Relaxed structures from a DFT study of CCHCHCHCH(C)O adsorbed on Ru(10-11)

They can include metastable forms and reference structures, such as a clean host or a free molecule. Learned potentials proposed many of the starting structures, and made any amorphous part.

A slab (C6H4ORu56), relaxed in rev-vdW-DF2 with the first 28 atoms held:
67
Lattice="9.7555 0 0 -4.8777 9.4871 0 0 0 22.5" pbc="T T F"
Ru 3.493 0 6
Ru 8.371 1.355 6
Ru 3.493 2.711 6
Ru -1.385 4.066 6
Ru 3.493 5.421 6
Ru -1.385 6.777 6
Ru 3.493 8.132 6
Ru 0.866 0 6.343
Ru 5.743 1.355 6.343
Ru 0.866 2.711 6.343
Ru 5.744 4.066 6.343
Ru 0.866 5.421 6.343
Ru 5.744 6.777 6.343
Ru 0.866 8.132 6.343
Ru 7.241 0 8.058
Ru 2.363 1.355 8.058
Ru 7.241 2.711 8.058
Ru 2.363 4.066 8.058
Ru -2.515 5.421 8.058
Ru 2.363 6.777 8.058
Ru -2.515 8.132 8.058
Ru 4.614 0 8.401
Ru -0.264 1.355 8.401
Ru 4.614 2.711 8.401
Ru -0.264 4.066 8.401
Ru 4.614 5.421 8.401
Ru -0.264 6.777 8.401
Ru 4.614 8.132 8.401
Ru 1.233 2.706 10.116
Ru 6.093 4.074 10.136
Ru 1.243 5.407 10.142
Ru 1.229 8.136 10.129
Ru -3.66 9.482 10.139
Ru 6.087 1.368 10.152
Ru 6.104 6.783 10.151
Ru 8.351 0.007 10.486
Ru 3.463 1.354 10.492
Ru 8.351 2.717 10.481
Ru 3.479 4.062 10.476
Ru -1.392 5.438 10.464
Ru 3.489 6.785 10.455
Ru -1.406 8.113 10.509
Ru 4.99 0.031 12.136
Ru 0.119 1.358 12.137
Ru 4.998 2.727 12.15
Ru 5.055 5.449 12.149
Ru 0.112 4.056 12.18
Ru 0.2 6.779 12.16
Ru 4.989 8.088 12.232
Ru 2.311 0.006 12.424
Ru 7.211 1.388 12.418
Ru 2.318 2.689 12.415
Ru 2.366 8.255 12.445
Ru 7.228 4.038 12.474
Ru 2.434 5.351 12.516
Ru -2.432 6.808 12.59
C -1.071 5.309 13.286
C 3.615 6.94 13.372
C 0.565 6.75 14.303
C 3.114 6.137 14.459
O -1.874 7.084 14.494
C 1.71 5.857 14.598
C -0.836 6.121 14.563
H 0.65 7.769 14.716
H 3.813 5.562 15.078
H 1.486 4.989 15.232
H -0.886 5.573 15.53

A slab (C6H4ORu56), relaxed in rev-vdW-DF2 with the first 28 atoms held:
67
Lattice="9.7555 0 0 -4.8777 9.4871 0 0 0 22.5" pbc="T T F"
Ru 3.493 0 6
Ru 8.371 1.355 6
Ru 3.493 2.711 6
Ru -1.385 4.066 6
Ru 3.493 5.421 6
Ru -1.385 6.777 6
Ru 3.493 8.132 6
Ru 0.866 0 6.343
Ru 5.743 1.355 6.343
Ru 0.866 2.711 6.343
Ru 5.744 4.066 6.343
Ru 0.866 5.421 6.343
Ru 5.744 6.777 6.343
Ru 0.866 8.132 6.343
Ru 7.241 0 8.058
Ru 2.363 1.355 8.058
Ru 7.241 2.711 8.058
Ru 2.363 4.066 8.058
Ru -2.515 5.421 8.058
Ru 2.363 6.777 8.058
Ru -2.515 8.132 8.058
Ru 4.614 0 8.401
Ru -0.264 1.355 8.401
Ru 4.614 2.711 8.401
Ru -0.264 4.066 8.401
Ru 4.614 5.421 8.401
Ru -0.264 6.777 8.401
Ru 4.614 8.132 8.401
Ru 6.11 1.371 10.141
Ru 1.221 2.715 10.119
Ru 6.081 4.071 10.146
Ru 1.227 5.418 10.128
Ru 6.1 6.78 10.114
Ru 1.24 8.132 10.136
Ru -3.67 9.485 10.15
Ru 8.33 0.015 10.468
Ru 3.472 1.351 10.473
Ru -1.399 2.727 10.473
Ru 3.467 4.08 10.486
Ru -1.404 5.434 10.496
Ru 3.484 6.782 10.487
Ru -1.379 8.13 10.456
Ru 4.976 2.744 12.14
Ru 0.096 4.044 12.127
Ru 5.008 5.446 12.145
Ru 4.997 0.056 12.163
Ru 0.136 1.336 12.203
Ru 0.132 6.75 12.176
Ru 4.985 8.152 12.19
Ru 2.316 2.696 12.405
Ru 7.194 4.078 12.413
Ru 2.357 5.331 12.417
Ru 2.385 0.014 12.476
Ru 7.244 1.404 12.496
Ru -2.542 6.782 12.478
Ru 2.35 8.031 12.602
C 8.734 0.04 13.341
C -1.109 8.123 13.277
O 0.945 7.267 14.019
C 5.289 0.165 14.35
C -0.096 8.215 14.438
C 2.951 9.129 14.371
C 6.681 0.598 14.475
H 4.558 0.871 14.765
H 6.853 1.515 15.062
H 3.189 8.38 15.143
H -0.443 7.899 15.442

A slab (C6H4ORu56), relaxed in rev-vdW-DF2 with the first 28 atoms held:
67
Lattice="9.7555 0 0 -4.8777 9.4871 0 0 0 22.5" pbc="T T F"
Ru 3.493 0 6
Ru 8.371 1.355 6
Ru 3.493 2.711 6
Ru -1.385 4.066 6
Ru 3.493 5.421 6
Ru -1.385 6.777 6
Ru 3.493 8.132 6
Ru 0.866 0 6.343
Ru 5.743 1.355 6.343
Ru 0.866 2.711 6.343
Ru 5.744 4.066 6.343
Ru 0.866 5.421 6.343
Ru 5.744 6.777 6.343
Ru 0.866 8.132 6.343
Ru 7.241 0 8.058
Ru 2.363 1.355 8.058
Ru 7.241 2.711 8.058
Ru 2.363 4.066 8.058
Ru -2.515 5.421 8.058
Ru 2.363 6.777 8.058
Ru -2.515 8.132 8.058
Ru 4.614 0 8.401
Ru -0.264 1.355 8.401
Ru 4.614 2.711 8.401
Ru -0.264 4.066 8.401
Ru 4.614 5.421 8.401
Ru -0.264 6.777 8.401
Ru 4.614 8.132 8.401
Ru 6.105 1.356 10.117
Ru 1.222 2.713 10.118
Ru 6.1 4.065 10.134
Ru 6.112 6.793 10.139
Ru 1.217 8.136 10.124
Ru 1.209 0.003 10.159
Ru 1.225 5.418 10.156
Ru 3.478 4.064 10.447
Ru 8.345 0.012 10.484
Ru 3.463 1.349 10.491
Ru -1.395 2.725 10.498
Ru -1.432 5.427 10.479
Ru 3.496 6.774 10.484
Ru -1.409 8.132 10.505
Ru 4.954 2.689 12.148
Ru 5.028 5.416 12.146
Ru 0.116 9.481 12.132
Ru 0.14 1.384 12.15
Ru 0.143 4.099 12.207
Ru 0.149 6.749 12.195
Ru 4.977 8.165 12.151
Ru 2.327 0.023 12.426
Ru 7.204 1.314 12.402
Ru 2.318 8.129 12.414
Ru 2.351 2.741 12.503
Ru 7.275 3.972 12.54
Ru 2.394 5.449 12.47
Ru -2.498 6.841 12.522
C 3.824 4.122 13.332
C -1.096 5.436 13.307
C 4.819 4.713 14.206
C 6.004 3.884 14.526
O -2.625 6.673 14.511
H 5.767 2.83 14.734
C -1.735 5.595 14.697
C 7.334 4.239 14.805
H 4.607 5.584 14.839
H 7.967 3.459 15.24
H -1.051 5.784 15.549

A slab (C6H4ORu56), relaxed in rev-vdW-DF2 with the first 28 atoms held:
67
Lattice="9.7555 0 0 -4.8777 9.4871 0 0 0 22.5" pbc="T T F"
Ru 3.493 0 6
Ru 8.371 1.355 6
Ru 3.493 2.711 6
Ru -1.385 4.066 6
Ru 3.493 5.421 6
Ru -1.385 6.777 6
Ru 3.493 8.132 6
Ru 0.866 0 6.343
Ru 5.743 1.355 6.343
Ru 0.866 2.711 6.343
Ru 5.744 4.066 6.343
Ru 0.866 5.421 6.343
Ru 5.744 6.777 6.343
Ru 0.866 8.132 6.343
Ru 7.241 0 8.058
Ru 2.363 1.355 8.058
Ru 7.241 2.711 8.058
Ru 2.363 4.066 8.058
Ru -2.515 5.421 8.058
Ru 2.363 6.777 8.058
Ru -2.515 8.132 8.058
Ru 4.614 0 8.401
Ru -0.264 1.355 8.401
Ru 4.614 2.711 8.401
Ru -0.264 4.066 8.401
Ru 4.614 5.421 8.401
Ru -0.264 6.777 8.401
Ru 4.614 8.132 8.401
Ru 1.222 -0.001 10.136
Ru 1.226 2.713 10.121
Ru 6.101 4.075 10.125
Ru 1.24 5.415 10.132
Ru 1.213 8.141 10.138
Ru 6.085 1.371 10.153
Ru 6.099 6.777 10.157
Ru 3.48 6.794 10.448
Ru 8.358 0.017 10.472
Ru 3.466 1.356 10.493
Ru 8.346 2.724 10.486
Ru 3.483 4.064 10.47
Ru -1.389 5.454 10.486
Ru -1.402 8.11 10.524
Ru 4.991 0.031 12.143
Ru 0.115 1.366 12.131
Ru 4.987 2.725 12.152
Ru 0.101 4.052 12.194
Ru 5 5.454 12.194
Ru 4.992 8.104 12.202
Ru 0.169 6.797 12.287
Ru 2.312 0.013 12.42
Ru 7.206 1.391 12.417
Ru 2.314 2.704 12.413
Ru 2.416 5.35 12.434
Ru 2.388 8.239 12.438
Ru 7.21 4.048 12.467
Ru -2.476 6.811 12.551
C -1.113 5.328 13.308
C 3.674 6.781 13.348
C 2.72 7.253 14.338
C 1.467 6.451 14.356
H 1.57 5.351 14.521
O -2.238 6.925 14.532
C 0.15 6.98 14.495
C -1.09 6.095 14.647
H 0.033 8.016 14.836
H 2.957 7.968 15.136
H -1.129 5.5 15.583

A slab (C6H4ORu56), relaxed in rev-vdW-DF2 with the first 28 atoms held:
67
Lattice="9.7555 0 0 -4.8777 9.4871 0 0 0 22.5" pbc="T T F"
Ru 3.493 0 6
Ru 8.371 1.355 6
Ru 3.493 2.711 6
Ru -1.385 4.066 6
Ru 3.493 5.421 6
Ru -1.385 6.777 6
Ru 3.493 8.132 6
Ru 0.866 0 6.343
Ru 5.743 1.355 6.343
Ru 0.866 2.711 6.343
Ru 5.744 4.066 6.343
Ru 0.866 5.421 6.343
Ru 5.744 6.777 6.343
Ru 0.866 8.132 6.343
Ru 7.241 0 8.058
Ru 2.363 1.355 8.058
Ru 7.241 2.711 8.058
Ru 2.363 4.066 8.058
Ru -2.515 5.421 8.058
Ru 2.363 6.777 8.058
Ru -2.515 8.132 8.058
Ru 4.614 0 8.401
Ru -0.264 1.355 8.401
Ru 4.614 2.711 8.401
Ru -0.264 4.066 8.401
Ru 4.614 5.421 8.401
Ru -0.264 6.777 8.401
Ru 4.614 8.132 8.401
Ru 1.208 0.014 10.128
Ru 6.1 1.344 10.114
Ru 1.211 2.724 10.138
Ru 6.119 4.076 10.132
Ru 1.216 5.422 10.143
Ru 1.194 8.127 10.121
Ru 6.108 6.779 10.166
Ru 8.34 0.008 10.488
Ru 3.478 1.378 10.476
Ru 8.345 2.708 10.485
Ru 3.498 4.087 10.473
Ru -1.421 5.416 10.488
Ru 3.477 6.767 10.469
Ru -1.42 8.133 10.488
Ru 0.134 1.387 12.143
Ru 5.021 2.691 12.146
Ru 0.122 4.078 12.136
Ru 0.125 6.754 12.128
Ru 0.081 9.464 12.129
Ru 4.997 8.164 12.192
Ru 5.032 5.505 12.306
Ru 2.313 0.015 12.413
Ru 7.221 1.292 12.402
Ru 2.312 8.172 12.417
Ru 2.354 2.69 12.488
Ru 7.253 4.023 12.476
Ru 2.408 5.399 12.534
Ru -2.472 6.838 12.457
C 3.817 3.94 13.324
C 3.652 6.944 13.324
O 5.918 3.023 13.963
C 4.853 3.916 14.464
C 5.499 5.309 14.458
H 6.562 5.192 14.749
C 3.833 7.043 14.766
C 4.794 6.277 15.319
H 3.211 7.73 15.349
H 4.52 3.533 15.449
H 5.03 6.313 16.388
